Relaxed structures from a DFT study of these cases:
- an O vacancy with added N near the interface of amorphous Al2O3 on amorphous In3GaZn2O8
- an O vacancy near the interface of amorphous Al2O3 on amorphous In3GaZn2O8

They can include metastable forms and reference structures, such as a clean host or a free molecule. Learned potentials proposed many of the starting structures, and made any amorphous part.

A periodic cell (Al52Ga10In30NO157Zn20, charge +3, net moment 2 μB), relaxed in r2SCAN:
270
Lattice="11 0 0 0 11 0 0 0 26.1985" pbc="T T T"
O 0.382 7.773 0.035
O 9.755 4.931 0.177
O 7.545 9.499 0.208
In 8.28 3.486 0.347
Zn 6.67 0.167 0.611
In 2.609 3.861 0.576
O 5.793 7.117 0.617
Zn 3.595 0.4 0.747
O 10.854 10.628 0.681
Ga 5.836 5.226 1.047
O 6.018 3.189 1.086
In 3.755 7.489 1.082
In 9.25 9.414 1.333
O 3.955 5.281 1.452
In 10.974 5.928 1.482
O 3.034 9.568 1.601
Zn 0.059 2.512 1.719
O 3.238 2.151 1.855
O 9.187 2.538 1.903
Zn 1.254 10.125 1.882
O 5.341 0.121 2.023
O 1.058 4.144 2.18
O 9.605 7.528 2.158
In 5.408 2.066 2.709
O 0.877 0.999 2.767
O 6.438 5.553 2.884
O 8.788 10.648 2.902
O 4.14 7.5 3.127
Zn 4.332 4.983 3.437
O 0.7 6.615 3.425
In 4.149 9.712 3.443
Ga 2.453 1.765 3.53
O 0.243 9.484 3.595
Ga 10.402 0.157 3.665
Zn 8.89 2.58 3.771
O 7.13 1.819 3.968
Ga 10.171 7.746 3.952
Zn 8.011 5.334 4.092
O 6.047 9.287 4.092
O 4.747 3.29 4.164
In 6.162 7.279 4.235
O 3.478 0.467 4.34
In 0.827 4.596 4.277
Zn 2.509 7.148 4.25
O 9.654 4.324 4.381
In 7.391 10.748 4.531
O 2.883 5.322 4.697
O 8.367 7.265 4.681
O 10.007 1.389 4.909
O 1.753 2.729 4.919
O 2.893 8.789 5.188
Zn 1.088 9.426 5.442
In 6.243 2.726 5.72
O 7.141 4.705 5.734
O 10.772 7.944 5.744
O 8.795 10.054 5.918
O 6.226 0.482 6.14
O 5.226 6.891 6.052
Zn 4.223 0.506 6.151
In 2.87 4.084 6.439
O 0.746 4.88 6.384
Zn 1.111 1.705 6.493
In 9.398 4.196 6.527
O 4.343 2.438 6.612
In 8.842 8.118 6.802
In 9.434 0.776 6.911
O 8.025 2.547 6.91
O 0.716 10.75 6.861
In 3.938 8.179 7.044
Zn 5.963 5.443 7.134
Zn 0.435 6.612 7.079
O 10.524 2.544 7.356
O 9.453 6.08 7.539
O 4.271 10.201 7.608
O 1.817 7.839 7.781
O 2.062 2.673 7.909
O 7.116 8.559 7.882
O 4.155 4.829 7.954
In 6.523 10.655 8.073
Ga 0.859 9.484 8.232
O 10.184 8.804 8.608
O 8.438 0.422 8.711
In 3.99 2.44 8.695
O 6.782 4.802 8.84
O 5.917 1.598 8.961
In 7.668 2.713 8.987
O 4.401 7.845 9.122
In 0.346 3.013 9.241
Zn 8.585 5.543 9.249
O 9.357 3.786 9.798
Zn 2.183 7.491 9.771
In 6.543 8.015 9.811
O 1.804 9.598 9.809
In 3.975 9.938 9.815
In 4.695 5.294 9.926
O 3.442 0.928 10.028
O 10.97 1.087 9.998
O 6.088 10.035 10.162
Ga 10.09 8.032 10.299
O 1.745 3.88 10.445
O 8.466 7.131 10.384
Zn 1.643 0.432 10.603
O 4.52 3.31 10.633
O 0.466 6.901 10.623
In 9.22 0.253 10.665
Zn 5.716 1.577 10.93
O 7.796 1.768 11.049
O 3.125 6.362 11.032
O 5.953 6.441 11.126
O 9.826 9.458 11.535
Ga 2.934 2.941 11.595
In 1.333 5.42 11.918
In 9.01 3.132 12.008
O 3.744 9.474 11.978
O 2.044 1.442 12.212
Zn 7.755 6.525 12.191
In 4.465 7.408 12.315
O 10.73 4.048 12.488
O 5.248 1.168 12.715
O 7.854 4.696 12.741
O 6.24 8.473 12.735
Zn 5.511 10.273 12.776
O 2.881 4.239 12.87
O 9.967 1.287 13.089
Ga 9.934 8.93 13.328
Ga 0.782 1.445 13.502
O 8.711 7.558 13.56
In 2.47 9.446 13.622
O 0.635 8.381 13.756
O 3.384 7.514 14.022
O 0.848 5.692 14.069
Ga 5.9 1.994 14.188
Al 10.899 4.259 14.215
O 5.63 3.837 14.319
O 7.733 2.436 14.363
Al 7.409 4.245 14.371
Zn 3.826 4.494 14.414
O 1.354 10.996 14.492
In 7.13 8.52 14.616
O 0.866 2.864 14.666
O 6.369 10.483 14.651
O 9.414 9.934 14.825
Al 0.745 7.12 15.005
In 9.141 1.061 15.149
O 9.45 4.472 15.241
O 7.248 5.71 15.433
O 3.068 9.416 15.701
O 5.268 1.576 15.928
O 4.041 5.795 15.932
O 10.212 7.287 15.914
Al 3.635 7.664 15.86
Al 8.932 6.049 16.034
O 5.605 7.71 15.964
O 2.996 3.545 16.232
Al 1.822 10.573 16.208
Al 6.152 0.068 16.285
O 1.929 6.914 16.257
Al 9.765 8.996 16.339
Al 1.2 2.659 16.412
Al 5.734 5.898 16.455
O 10.363 2.083 16.628
O 8.08 8.446 16.632
Al 2.403 5.222 16.699
O 7.842 0.403 16.763
O 2.015 1.183 16.862
Al 4.536 2.889 16.915
O 0.304 9.773 16.89
O 0.657 4.335 16.989
Al 9.699 3.633 17.25
O 5.692 4.219 17.265
O 5.503 9.87 17.402
Al 6.528 8.303 17.502
O 8.858 5.238 17.617
O 8.001 2.931 17.744
O 3.866 7.766 17.896
O 6.592 6.452 18.008
Al 7.234 4.491 18.128
O 2.608 10.308 18.199
Al 7.922 1.276 18.296
Al 4.082 9.432 18.339
O 4.171 2.055 18.404
O 2.519 5.314 18.477
Al 0.857 9.669 18.618
Al 2.508 1.189 18.68
O 1.438 2.662 18.853
Al 0.982 4.417 18.901
Al 2.695 6.984 18.962
O 6.464 0.678 19.136
O 10.159 3.545 19.112
O 1.32 8.036 19.085
O 6.848 8.61 19.247
O 10.154 9.131 19.204
O 9.328 0.942 19.324
O 10.981 5.796 19.354
O 0.795 0.289 19.476
Al 10.87 1.929 19.509
Al 7.215 6.89 19.706
Al 10.684 7.478 19.846
Al 5.042 1.613 19.899
O 7.487 4.775 19.885
Al 9.396 5.102 19.902
O 8.921 6.881 20.099
O 4.561 9.414 20.133
Al 6.392 10.084 20.23
Al 9.494 10.402 20.205
O 3.32 0.971 20.391
O 3.344 6.874 20.622
O 5.866 2.894 20.904
O 5.901 6.452 20.855
O 7.978 10.302 21.016
O 1.598 4.551 21.196
Al 1.004 0.232 21.339
O 0.41 1.964 21.254
Al 6.111 4.69 21.27
Al 4.849 7.853 21.295
O 5.541 0.413 21.357
O 2.127 9.82 21.358
Al 3.79 10.568 21.425
O 0.388 7.289 21.493
O 10.483 10.371 21.635
O 9.767 4.731 21.673
Al 2.955 5.564 21.722
O 6.202 8.838 22.003
Al 6.437 1.727 22.206
Al 1.29 3.097 22.215
O 4.347 4.596 22.181
Al 1.786 8.247 22.223
Al 0.26 5.627 22.362
O 8.149 2.109 22.511
O 3.656 8.299 22.616
Al 7.62 9.645 22.591
Al 8.733 3.792 22.751
O 7.219 4.777 22.755
O 2.721 2.43 23.079
O 2.028 6.329 23.07
O 1.087 0.34 23.204
O 3.923 10.922 23.258
O 9.088 9.029 23.38
Al 10.697 10.072 23.369
Al 4.13 3.414 23.485
O 0.537 4.052 23.45
O 7.036 0.053 23.592
O 5.622 2.464 23.624
O 0.856 8.668 23.748
Al 2.571 0.825 23.91
O 10.559 6.304 23.971
O 5.195 6.437 24.005
Al 8.495 1.425 24.185
Al 6.705 5.71 24.176
Al 9.367 7.533 24.209
Al 4.216 7.807 24.189
Al 5.373 10.727 24.238
O 9.221 3.298 24.414
O 9.932 0.403 24.492
Al 1.353 6.885 24.675
O 7.734 7.11 24.707
O 5.349 9.056 24.868
Al 10.838 4.148 25.086
O 4.056 3.471 25.27
O 2.926 7.54 25.378
Al 5.684 2.577 25.514
O 2.135 0.601 25.587
Al 0.331 0.811 25.618
O 5.071 0.798 25.627
O 7.454 1.732 25.64
O 6.71 4.646 25.584
Al 6.653 8.163 25.722
O 1.262 5.325 25.803
N 10.267 8.181 25.837
O 0.406 2.586 25.953

A periodic cell (Al52Ga10In30NO157Zn20, charge +1), relaxed in r2SCAN:
270
Lattice="11 0 0 0 11 0 0 0 26.1985" pbc="T T T"
O 9.78 4.926 0.227
O 0.497 7.864 0.171
O 7.396 9.533 0.168
In 8.265 3.525 0.348
In 2.598 3.926 0.559
O 5.782 7.113 0.593
Zn 6.671 0.186 0.74
Zn 3.534 0.419 0.806
O 10.808 10.838 1.028
O 6.01 3.218 1.086
Ga 5.845 5.241 1.056
In 3.778 7.495 1.101
In 9.148 9.209 1.209
In 10.969 6.121 1.423
Zn 1.128 9.497 1.438
O 3.967 5.309 1.464
O 3.018 9.517 1.593
Zn 0.026 2.815 1.74
O 3.229 2.227 1.859
O 9.17 2.511 1.862
O 5.244 0.172 2.068
O 1.094 4.366 2.175
O 9.451 7.373 2.285
In 5.327 2.144 2.711
O 8.612 10.554 2.673
O 0.777 1.378 2.825
O 6.451 5.614 2.889
Ga 10.36 0.207 3.075
O 4.163 7.519 3.164
O 0.175 9.505 3.443
Ga 2.393 1.839 3.521
Zn 4.334 5.101 3.459
O 0.721 6.734 3.479
In 4.117 9.77 3.456
Zn 8.885 2.602 3.741
O 7.084 1.903 3.88
Ga 10.152 7.811 3.958
Zn 8.038 5.399 4.072
O 4.731 3.398 4.179
O 6.017 9.377 4.154
O 3.393 0.527 4.349
In 0.847 4.698 4.263
Zn 2.493 7.242 4.263
In 6.173 7.363 4.258
O 9.664 4.328 4.362
In 7.47 10.831 4.447
O 9.706 1.071 4.642
O 2.889 5.423 4.749
O 8.332 7.308 4.762
O 1.787 2.832 4.958
O 2.862 8.891 5.188
Zn 1.029 9.575 5.253
In 6.271 2.802 5.663
O 7.138 4.781 5.73
O 10.738 8.079 5.755
O 6.222 0.585 6.048
Zn 4.249 0.597 6.101
O 5.225 6.97 6.087
O 8.51 10.047 6.108
In 2.906 4.137 6.428
O 0.712 4.934 6.386
Zn 1.23 1.696 6.47
In 9.464 4.233 6.506
O 4.385 2.52 6.613
In 9.488 0.771 6.742
O 8.088 2.597 6.82
In 8.79 8.103 6.817
O 0.704 10.781 6.802
Zn 0.441 6.693 7.009
In 3.935 8.268 7.041
Zn 5.961 5.49 7.131
O 10.59 2.502 7.242
O 9.464 6.118 7.536
O 4.314 10.29 7.584
O 1.839 7.865 7.753
O 2.11 2.697 7.886
In 6.592 10.642 7.915
O 4.17 4.881 7.992
O 7.091 8.522 7.973
Ga 0.877 9.491 8.161
O 8.47 0.485 8.582
O 10.2 8.87 8.638
In 4.045 2.49 8.688
O 6.799 4.784 8.836
O 5.95 1.588 8.912
In 7.716 2.682 8.897
In 0.386 2.992 9.173
Zn 8.585 5.546 9.221
O 4.358 7.987 9.174
O 9.402 3.776 9.697
Zn 2.308 7.53 9.745
O 1.836 9.663 9.734
In 4.012 10.066 9.795
In 6.56 8.108 9.92
In 4.814 5.245 9.962
O 3.391 1.037 10.063
O 10.941 1.142 10.065
O 6.136 10.147 10.15
Ga 10.173 7.998 10.282
O 1.836 3.773 10.405
O 8.53 7.125 10.379
In 9.205 0.134 10.477
Zn 1.595 0.404 10.627
O 4.628 3.281 10.648
O 0.582 6.906 10.588
Zn 5.848 1.552 10.903
O 7.875 1.701 10.987
O 3.213 6.322 11.019
O 6.01 6.472 11.142
O 9.87 9.447 11.506
Ga 3.016 2.792 11.556
In 1.444 5.343 11.833
In 9.107 3.048 11.923
O 3.72 9.509 11.976
Zn 7.849 6.43 12.143
O 2.057 1.345 12.259
In 4.473 7.448 12.294
O 10.808 4.018 12.37
O 7.853 4.581 12.599
O 5.258 1.211 12.693
O 6.233 8.545 12.685
O 2.918 4.111 12.842
Zn 5.486 10.32 12.798
O 9.986 1.335 13.18
Ga 9.932 8.929 13.303
Ga 0.802 1.429 13.548
O 8.696 7.558 13.502
In 2.471 9.461 13.646
O 0.637 8.384 13.744
O 0.895 5.678 13.982
O 3.402 7.517 14.016
Al 10.931 4.249 14.095
Ga 5.882 2.035 14.188
O 5.659 3.877 14.278
Al 7.488 4.233 14.289
O 7.708 2.416 14.394
Zn 3.832 4.49 14.387
In 7.116 8.495 14.585
O 1.353 10.987 14.561
O 0.883 2.887 14.669
O 6.351 10.456 14.659
O 9.419 9.921 14.805
O 9.411 4.528 14.942
Al 0.756 7.084 14.952
In 9.121 1.06 15.167
O 7.255 5.716 15.351
O 3.046 9.38 15.726
O 5.243 1.561 15.917
O 4.042 5.761 15.933
Al 8.962 5.965 15.923
O 10.205 7.25 15.851
Al 3.631 7.627 15.865
O 5.605 7.68 15.952
O 1.915 6.858 16.229
Al 6.14 0.054 16.286
O 2.99 3.518 16.258
Al 9.766 8.961 16.304
Al 1.816 10.546 16.273
Al 1.187 2.65 16.412
Al 5.761 5.854 16.407
O 10.352 2.083 16.63
O 8.075 8.467 16.61
Al 2.385 5.182 16.73
O 7.825 0.395 16.777
O 1.98 1.174 16.916
Al 4.531 2.861 16.939
O 0.279 9.737 16.928
O 0.645 4.282 17.069
O 5.725 4.174 17.228
Al 9.742 3.546 17.437
O 5.489 9.84 17.389
O 8.869 5.13 17.485
Al 6.537 8.277 17.487
O 8.02 2.864 17.853
O 3.853 7.738 17.894
O 6.626 6.405 17.97
Al 7.257 4.449 18.111
O 2.592 10.276 18.205
Al 4.08 9.405 18.349
Al 7.915 1.2 18.352
O 4.185 2.029 18.434
O 2.532 5.29 18.501
Al 2.506 1.164 18.734
Al 0.837 9.634 18.666
O 1.437 2.621 18.956
Al 2.703 6.96 18.983
Al 1.044 4.383 19.061
O 1.31 7.988 19.084
O 6.453 0.598 19.162
O 10.152 3.495 19.237
O 6.837 8.555 19.237
O 10.159 9.098 19.277
O 9.336 0.883 19.368
O 10.961 5.748 19.378
O 0.791 0.243 19.544
Al 10.876 1.873 19.604
Al 7.205 6.831 19.694
Al 5.055 1.548 19.939
O 7.504 4.75 19.871
Al 10.676 7.436 19.869
Al 9.398 5.071 20.007
O 8.911 6.844 20.095
O 4.546 9.36 20.135
Al 6.381 9.999 20.281
Al 9.498 10.357 20.291
O 3.338 0.917 20.407
O 3.332 6.83 20.642
O 5.88 6.38 20.826
O 5.905 2.82 20.939
O 1.62 4.477 21.139
O 7.964 10.276 21.051
O 0.385 1.911 21.337
Al 6.093 4.624 21.287
Al 4.852 7.794 21.3
Al 0.966 0.162 21.43
O 5.526 0.345 21.384
O 2.108 9.772 21.355
O 0.369 7.261 21.511
Al 3.774 10.508 21.469
Al 2.928 5.523 21.749
O 10.451 10.318 21.741
O 9.755 4.738 21.751
O 6.231 8.773 21.951
Al 1.276 3.081 22.243
O 4.321 4.529 22.171
Al 1.793 8.199 22.236
Al 6.46 1.621 22.275
Al 0.223 5.676 22.482
O 8.167 2.081 22.577
O 3.67 8.309 22.591
Al 7.616 9.597 22.632
Al 8.717 3.777 22.805
O 7.199 4.743 22.762
O 2.684 2.399 23.13
O 2.013 6.327 23.079
O 1.079 0.269 23.244
O 3.892 10.92 23.302
O 9.063 9.007 23.441
Al 4.117 3.365 23.497
O 0.543 4.074 23.453
Al 10.691 10.001 23.528
O 6.981 0.037 23.576
O 5.606 2.419 23.641
O 0.939 8.636 23.76
O 5.176 6.418 23.915
Al 2.521 0.79 23.976
O 10.538 6.319 24.056
Al 6.694 5.723 24.164
Al 4.192 7.778 24.166
Al 8.552 1.45 24.264
Al 5.342 10.729 24.295
Al 9.392 7.587 24.45
O 9.242 3.306 24.454
O 9.968 0.429 24.636
O 7.689 7.116 24.705
Al 1.299 7.021 24.786
O 5.304 9.033 24.817
Al 10.874 4.221 25.112
O 4.059 3.472 25.275
O 2.963 7.532 25.393
Al 5.671 2.555 25.532
O 6.707 4.67 25.579
O 2.069 0.543 25.654
O 5.04 0.796 25.68
O 7.435 1.745 25.656
Al 6.601 8.168 25.684
Al 0.295 0.87 25.841
O 1.285 5.348 25.774
N 10.22 8.463 25.817
O 0.468 2.663 25.989

A periodic cell (Al52Ga10In30NO157Zn20, charge +2, net moment 1 μB), relaxed in r2SCAN:
270
Lattice="11 0 0 0 11 0 0 0 26.1985" pbc="T T T"
O 0.319 7.566 0.068
O 7.484 9.446 0.248
In 8.315 3.471 0.259
O 5.677 6.998 0.534
In 2.57 3.712 0.625
O 10.953 10.559 0.606
Zn 6.786 0.163 0.818
Zn 3.547 0.327 0.766
O 9.181 5.229 0.903
Ga 5.763 5.12 1.043
O 5.934 3.112 1.118
In 3.678 7.418 1.084
In 9.309 9.306 1.284
O 3.873 5.178 1.41
In 0.036 5.871 1.504
Zn 0.022 2.291 1.693
O 9.149 2.312 1.699
O 3.122 9.578 1.669
O 3.246 2.012 1.904
Zn 1.258 10.084 1.911
O 1.006 3.986 2.172
O 5.704 0.072 2.415
O 9.411 7.484 2.426
Zn 8.403 5.746 2.65
O 8.736 10.64 2.744
O 0.842 0.868 2.812
In 5.295 2.105 2.806
O 6.487 5.582 2.763
O 3.958 7.29 3.11
Zn 4.183 5.198 3.422
O 0.673 6.569 3.437
Zn 8.819 2.776 3.522
In 4.26 9.512 3.522
Ga 2.373 1.602 3.556
O 0.207 9.444 3.575
Ga 10.212 0.049 3.804
O 7.114 1.98 3.928
O 9.471 4.575 3.945
Ga 10.217 7.724 4.089
O 4.694 3.523 4.193
O 6.123 8.944 4.2
In 7.209 10.729 4.228
O 3.608 0.427 4.285
In 0.677 4.449 4.288
Zn 2.37 7.146 4.311
In 6.459 6.927 4.598
O 10.004 1.646 4.651
O 2.672 5.316 4.786
O 1.796 2.666 4.926
O 8.56 7.192 5.039
O 2.973 8.764 5.17
Zn 1.196 9.502 5.332
O 9.011 10.252 5.512
In 6.314 2.933 5.625
O 6.878 5.041 5.66
O 10.918 8.064 5.827
O 6.394 0.522 6.029
In 8.988 5.035 6.043
Zn 4.336 0.545 6.081
In 3.144 3.968 6.238
O 0.136 4.904 6.241
O 5.107 6.913 6.217
In 9.163 1.136 6.521
Zn 1.192 1.638 6.555
O 4.526 2.424 6.609
O 8.122 3.02 6.758
O 1.182 10.691 6.806
In 8.965 8.454 6.852
Zn 0.429 6.59 7.087
In 3.916 8.291 7.107
Zn 5.879 5.52 7.311
O 10.634 2.068 7.535
O 9.421 6.449 7.647
O 4.318 10.323 7.6
O 2.138 2.882 7.752
O 1.827 7.8 7.832
O 7.197 8.755 7.92
In 6.456 10.778 8.037
O 4.186 4.758 8.066
Ga 0.975 9.516 8.188
O 8.386 0.571 8.397
In 4.009 2.574 8.708
O 10.217 9.155 8.725
O 5.961 1.739 8.917
In 7.773 2.823 8.865
O 6.842 4.879 8.901
In 0.393 3.058 9.144
Zn 8.672 5.627 9.242
O 4.405 8.048 9.208
O 9.444 3.878 9.711
Zn 2.307 7.538 9.794
O 1.84 9.677 9.814
In 6.591 8.161 9.862
In 3.982 10.122 9.874
O 3.289 1.088 9.987
In 4.831 5.243 10.048
In 9.271 0.119 10.21
O 6.111 10.2 10.17
Ga 10.183 8.079 10.298
O 10.879 1.361 10.383
O 1.873 3.787 10.383
O 8.527 7.233 10.383
Zn 1.527 0.463 10.648
O 0.553 6.929 10.571
O 4.645 3.286 10.717
Zn 5.956 1.681 10.928
O 7.952 1.702 10.877
O 3.224 6.356 11.046
O 6.036 6.527 11.14
O 9.887 9.532 11.489
Ga 3.014 2.799 11.574
In 1.446 5.361 11.828
In 9.223 2.989 11.855
O 3.747 9.555 12.002
Zn 7.886 6.418 12.123
O 2.119 1.333 12.302
In 4.511 7.504 12.298
O 10.855 4.039 12.373
O 7.94 4.556 12.575
O 5.312 1.248 12.679
O 6.265 8.59 12.679
O 2.911 4.136 12.841
Zn 5.542 10.366 12.785
O 10.011 1.407 13.266
Ga 9.938 8.976 13.274
O 8.725 7.578 13.479
Ga 0.828 1.461 13.558
In 2.48 9.498 13.648
O 0.643 8.422 13.74
O 0.906 5.705 13.989
O 3.416 7.552 14.009
Al 10.95 4.267 14.095
Ga 5.893 2.076 14.188
O 5.683 3.921 14.246
Al 7.532 4.242 14.263
Zn 3.862 4.543 14.348
O 7.704 2.436 14.449
O 1.359 0.011 14.573
In 7.151 8.519 14.57
O 0.916 2.921 14.681
O 6.361 10.467 14.66
O 9.413 9.935 14.798
Al 0.765 7.116 14.943
O 9.443 4.527 14.978
In 9.129 1.079 15.179
O 7.283 5.73 15.339
O 3.061 9.404 15.74
Al 3.645 7.653 15.848
O 5.239 1.581 15.907
O 4.056 5.783 15.914
Al 8.982 5.979 15.928
O 10.219 7.266 15.857
O 5.618 7.702 15.945
O 1.928 6.886 16.227
Al 6.139 0.072 16.271
O 2.995 3.538 16.267
Al 9.771 8.975 16.288
Al 1.822 10.567 16.266
Al 1.204 2.666 16.408
Al 5.78 5.874 16.378
O 8.086 8.483 16.613
O 10.375 2.08 16.66
Al 2.408 5.207 16.708
O 7.822 0.403 16.782
O 1.994 1.19 16.926
Al 4.538 2.886 16.919
O 0.286 9.754 16.919
O 0.651 4.286 17.089
O 5.732 4.196 17.211
Al 9.749 3.561 17.416
O 5.498 9.867 17.4
O 8.88 5.15 17.501
Al 6.543 8.296 17.475
O 8.022 2.88 17.851
O 3.868 7.753 17.904
O 6.635 6.422 17.96
Al 7.26 4.468 18.09
O 2.595 10.292 18.224
Al 7.918 1.216 18.337
Al 4.083 9.421 18.339
O 4.202 2.049 18.42
O 2.536 5.308 18.485
Al 0.833 9.636 18.644
Al 2.529 1.177 18.718
O 1.453 2.617 18.993
Al 1.043 4.39 19.016
Al 2.702 6.973 18.967
O 1.314 8.005 19.103
O 6.471 0.607 19.183
O 10.155 3.488 19.228
O 6.837 8.57 19.238
O 10.144 9.083 19.246
O 9.32 0.878 19.38
O 10.954 5.747 19.386
O 0.779 0.22 19.559
Al 10.873 1.859 19.574
Al 7.202 6.842 19.678
Al 5.07 1.563 19.905
O 7.492 4.761 19.86
Al 10.67 7.435 19.859
Al 9.386 5.056 19.995
O 8.904 6.841 20.123
O 4.544 9.383 20.154
Al 6.386 10.014 20.27
Al 9.48 10.334 20.256
O 3.376 0.927 20.395
O 3.319 6.843 20.639
O 5.863 6.392 20.81
O 5.911 2.853 20.901
O 1.633 4.5 21.073
O 7.969 10.223 21.079
O 0.371 1.875 21.331
Al 6.1 4.654 21.252
Al 4.813 7.787 21.301
Al 0.943 0.159 21.436
O 5.569 0.374 21.417
O 0.378 7.262 21.504
O 2.127 9.826 21.466
Al 3.812 10.541 21.466
O 9.739 4.688 21.745
Al 2.94 5.523 21.734
O 10.454 10.277 21.705
O 6.178 8.739 21.972
Al 1.365 3.048 22.091
Al 6.42 1.736 22.226
O 4.303 4.489 22.153
Al 1.784 8.197 22.26
Al 0.233 5.622 22.392
O 3.635 8.246 22.637
Al 7.598 9.462 22.609
O 8.122 2.067 22.749
O 7.166 4.713 22.751
Al 8.707 3.79 22.879
O 2.727 2.317 22.995
O 1.987 6.277 23.076
O 0.659 4 23.336
O 3.936 10.862 23.317
O 0.999 0.274 23.378
O 9.057 8.852 23.389
Al 10.62 9.911 23.429
Al 4.096 3.328 23.487
O 5.562 2.346 23.655
O 7.008 10.822 23.685
O 0.85 8.598 23.785
Al 2.57 0.769 23.915
O 5.096 6.314 23.903
O 10.546 6.242 23.985
Al 8.284 1.008 24.229
Al 6.611 5.629 24.184
Al 4.157 7.691 24.209
Al 9.316 7.415 24.359
Al 5.334 10.627 24.369
O 9.823 0.232 24.514
O 9.297 3.75 24.546
Al 1.22 6.907 24.718
O 7.631 7.015 24.731
Al 0.025 3.987 24.936
O 5.277 8.938 24.895
O 3.966 3.334 25.267
O 2.857 7.427 25.39
Al 0.357 0.683 25.494
O 6.569 4.479 25.523
O 2.193 0.617 25.597
O 7.436 1.696 25.617
Al 5.663 2.534 25.56
O 5.117 0.688 25.79
O 1.118 5.143 25.83
Al 6.607 8.107 25.778
O 0.362 2.471 25.863
N 10.085 8.039 25.954
